Relaxed structures: Ta15W

In Ta15W, one Ta atom in 30 (site 1 of 4) was replaced by V, Zr or Nb. All runs used one cell of 32 atoms, in which the atoms and the lattice relaxed.

Ta15W (Pm-3m), relaxed in r2SCAN:
{"group": "Pm-3m", "cell": {"a": 6.592}, "sites": [["Ta", "1a", 0, 0, 0], ["Ta", "3c", 0, 0.5, 0.5], ["Ta", "3d", 0, 0, 0.5], ["Ta", "8g", 0.2532, 0.2532, 0.2532], ["W", "1b", 0.5, 0.5, 0.5]]}

Ta15W (Pm-3m), relaxed in PBEsol:
{"group": "Pm-3m", "cell": {"a": 6.544}, "sites": [["Ta", "1a", 0, 0, 0], ["Ta", "3c", 0, 0.5, 0.5], ["Ta", "3d", 0, 0, 0.5], ["Ta", "8g", 0.2527, 0.2527, 0.2527], ["W", "1b", 0.5, 0.5, 0.5]]}

Ta15W (Pm-3m), relaxed in r2SCAN+SOC:
{"group": "Pm-3m", "cell": {"a": 6.59}, "sites": [["Ta", "1a", 0, 0, 0], ["Ta", "3c", 0, 0.5, 0.5], ["Ta", "3d", 0, 0, 0.5], ["Ta", "8g", 0.253, 0.253, 0.253], ["W", "1b", 0.5, 0.5, 0.5]]}

Ta15W (Pm-3m), relaxed in HSE06:
{"group": "Pm-3m", "cell": {"a": 6.598}, "sites": [["Ta", "1a", 0, 0, 0], ["Ta", "3c", 0, 0.5, 0.5], ["Ta", "3d", 0, 0, 0.5], ["Ta", "8g", 0.2536, 0.2536, 0.2536], ["W", "1b", 0.5, 0.5, 0.5]]}

Ta15W (Pm-3m), relaxed in HSEsol:
{"group": "Pm-3m", "cell": {"a": 6.55}, "sites": [["Ta", "1a", 0, 0, 0], ["Ta", "3c", 0, 0.5, 0.5], ["Ta", "3d", 0, 0, 0.5], ["Ta", "8g", 0.2535, 0.2535, 0.2535], ["W", "1b", 0.5, 0.5, 0.5]]}

V substituting for Ta (site 1 of 4) in Ta15W (Pm-3m), 1 in 30, relaxed in r2SCAN:
{"group": "Fm-3m", "cell": {"a": 13.15}, "sites": [["Ta", "4b", 0, 0, 0.5], ["Ta", "24d", 0, 0.25, 0.25], ["Ta", "24e", 0, 0, 0.2503], ["Ta", "32f", 0.1244, 0.1244, 0.1244], ["Ta", "32f", 0.1272, 0.1272, 0.3728], ["V", "4a", 0, 0, 0], ["W", "8c", 0.25, 0.25, 0.25]]}

V substituting for Ta (site 1 of 4) in Ta15W (Pm-3m), 1 in 30, relaxed in PBEsol:
{"group": "Fm-3m", "cell": {"a": 13.055}, "sites": [["Ta", "4b", 0, 0, 0.5], ["Ta", "24d", 0, 0.25, 0.25], ["Ta", "24e", 0, 0, 0.2498], ["Ta", "32f", 0.1242, 0.1242, 0.1242], ["Ta", "32f", 0.1269, 0.1269, 0.3731], ["V", "4a", 0, 0, 0], ["W", "8c", 0.25, 0.25, 0.25]]}

V substituting for Ta (site 1 of 4) in Ta15W (Pm-3m), 1 in 30, relaxed in r2SCAN+SOC:
{"group": "Fm-3m", "cell": {"a": 13.145}, "sites": [["Ta", "4b", 0, 0, 0.5], ["Ta", "24d", 0, 0.25, 0.25], ["Ta", "24e", 0, 0, 0.2505], ["Ta", "32f", 0.1243, 0.1243, 0.1243], ["Ta", "32f", 0.1271, 0.1271, 0.3729], ["V", "4a", 0, 0, 0], ["W", "8c", 0.25, 0.25, 0.25]]}

V substituting for Ta (site 1 of 4) in Ta15W (Pm-3m), 1 in 30, relaxed in HSE06:
{"group": "Fm-3m", "cell": {"a": 13.16}, "sites": [["Ta", "4b", 0, 0, 0.5], ["Ta", "24d", 0, 0.25, 0.25], ["Ta", "24e", 0, 0, 0.2511], ["Ta", "32f", 0.1241, 0.1241, 0.1241], ["Ta", "32f", 0.1276, 0.1276, 0.3724], ["V", "4a", 0, 0, 0], ["W", "8c", 0.25, 0.25, 0.25]]}

V substituting for Ta (site 1 of 4) in Ta15W (Pm-3m), 1 in 30, relaxed in HSEsol:
{"group": "Fm-3m", "cell": {"a": 13.062}, "sites": [["Ta", "4b", 0, 0, 0.5], ["Ta", "24d", 0, 0.25, 0.25], ["Ta", "24e", 0, 0, 0.2509], ["Ta", "32f", 0.124, 0.124, 0.124], ["Ta", "32f", 0.1276, 0.1276, 0.3724], ["V", "4a", 0, 0, 0], ["W", "8c", 0.25, 0.25, 0.25]]}

Zr substituting for Ta (site 1 of 4) in Ta15W (Pm-3m), 1 in 30, relaxed in r2SCAN:
{"group": "Fm-3m", "cell": {"a": 13.215}, "sites": [["Ta", "4b", 0, 0, 0.5], ["Ta", "24d", 0, 0.25, 0.25], ["Ta", "24e", 0, 0, 0.2507], ["Ta", "32f", 0.1261, 0.1261, 0.3739], ["Ta", "32f", 0.1286, 0.1286, 0.1286], ["W", "8c", 0.25, 0.25, 0.25], ["Zr", "4a", 0, 0, 0]]}

Zr substituting for Ta (site 1 of 4) in Ta15W (Pm-3m), 1 in 30, relaxed in PBEsol:
{"group": "Fm-3m", "cell": {"a": 13.116}, "sites": [["Ta", "4b", 0, 0, 0.5], ["Ta", "24d", 0, 0.25, 0.25], ["Ta", "24e", 0, 0, 0.2508], ["Ta", "32f", 0.1259, 0.1259, 0.3741], ["Ta", "32f", 0.1283, 0.1283, 0.1283], ["W", "8c", 0.25, 0.25, 0.25], ["Zr", "4a", 0, 0, 0]]}

Zr substituting for Ta (site 1 of 4) in Ta15W (Pm-3m), 1 in 30, relaxed in r2SCAN+SOC:
{"group": "Fm-3m", "cell": {"a": 13.21}, "sites": [["Ta", "4b", 0, 0, 0.5], ["Ta", "24d", 0, 0.25, 0.25], ["Ta", "24e", 0, 0, 0.2509], ["Ta", "32f", 0.1261, 0.1261, 0.3739], ["Ta", "32f", 0.1286, 0.1286, 0.1286], ["W", "8c", 0.25, 0.25, 0.25], ["Zr", "4a", 0, 0, 0]]}

Zr substituting for Ta (site 1 of 4) in Ta15W (Pm-3m), 1 in 30, relaxed in HSE06:
{"group": "Fm-3m", "cell": {"a": 13.229}, "sites": [["Ta", "4b", 0, 0, 0.5], ["Ta", "24d", 0, 0.25, 0.25], ["Ta", "24e", 0, 0, 0.2507], ["Ta", "32f", 0.1263, 0.1263, 0.3737], ["Ta", "32f", 0.1289, 0.1289, 0.1289], ["W", "8c", 0.25, 0.25, 0.25], ["Zr", "4a", 0, 0, 0]]}

Zr substituting for Ta (site 1 of 4) in Ta15W (Pm-3m), 1 in 30, relaxed in HSEsol:
{"group": "Fm-3m", "cell": {"a": 13.129}, "sites": [["Ta", "4b", 0, 0, 0.5], ["Ta", "24d", 0, 0.25, 0.25], ["Ta", "24e", 0, 0, 0.2507], ["Ta", "32f", 0.1262, 0.1262, 0.3738], ["Ta", "32f", 0.1288, 0.1288, 0.1288], ["W", "8c", 0.25, 0.25, 0.25], ["Zr", "4a", 0, 0, 0]]}

Nb substituting for Ta (site 1 of 4) in Ta15W (Pm-3m), 1 in 30, relaxed in r2SCAN:
{"group": "Fm-3m", "cell": {"a": 13.184}, "sites": [["Nb", "4a", 0, 0, 0], ["Ta", "4b", 0, 0, 0.5], ["Ta", "24d", 0, 0.25, 0.25], ["Ta", "24e", 0, 0, 0.2512], ["Ta", "32f", 0.1262, 0.1262, 0.1262], ["Ta", "32f", 0.1268, 0.1268, 0.3732], ["W", "8c", 0.25, 0.25, 0.25]]}

Nb substituting for Ta (site 1 of 4) in Ta15W (Pm-3m), 1 in 30, relaxed in PBEsol:
{"group": "Fm-3m", "cell": {"a": 13.086}, "sites": [["Nb", "4a", 0, 0, 0], ["Ta", "4b", 0, 0, 0.5], ["Ta", "24d", 0, 0.25, 0.25], ["Ta", "24e", 0, 0, 0.2512], ["Ta", "32f", 0.1259, 0.1259, 0.1259], ["Ta", "32f", 0.1265, 0.1265, 0.3735], ["W", "8c", 0.25, 0.25, 0.25]]}

Nb substituting for Ta (site 1 of 4) in Ta15W (Pm-3m), 1 in 30, relaxed in r2SCAN+SOC:
{"group": "Fm-3m", "cell": {"a": 13.178}, "sites": [["Nb", "4a", 0, 0, 0], ["Ta", "4b", 0, 0, 0.5], ["Ta", "24d", 0, 0.25, 0.25], ["Ta", "24e", 0, 0, 0.2514], ["Ta", "32f", 0.1261, 0.1261, 0.1261], ["Ta", "32f", 0.1267, 0.1267, 0.3733], ["W", "8c", 0.25, 0.25, 0.25]]}

Nb substituting for Ta (site 1 of 4) in Ta15W (Pm-3m), 1 in 30, relaxed in HSE06:
{"group": "Fm-3m", "cell": {"a": 13.194}, "sites": [["Nb", "4a", 0, 0, 0], ["Ta", "4b", 0, 0, 0.5], ["Ta", "24d", 0, 0.25, 0.25], ["Ta", "24e", 0, 0, 0.2513], ["Ta", "32f", 0.1263, 0.1263, 0.1263], ["Ta", "32f", 0.127, 0.127, 0.373], ["W", "8c", 0.25, 0.25, 0.25]]}

Nb substituting for Ta (site 1 of 4) in Ta15W (Pm-3m), 1 in 30, relaxed in HSEsol:
{"group": "Fm-3m", "cell": {"a": 13.098}, "sites": [["Nb", "4a", 0, 0, 0], ["Ta", "4b", 0, 0, 0.5], ["Ta", "24d", 0, 0.25, 0.25], ["Ta", "24e", 0, 0, 0.2513], ["Ta", "32f", 0.1262, 0.1262, 0.1262], ["Ta", "32f", 0.127, 0.127, 0.373], ["W", "8c", 0.25, 0.25, 0.25]]}
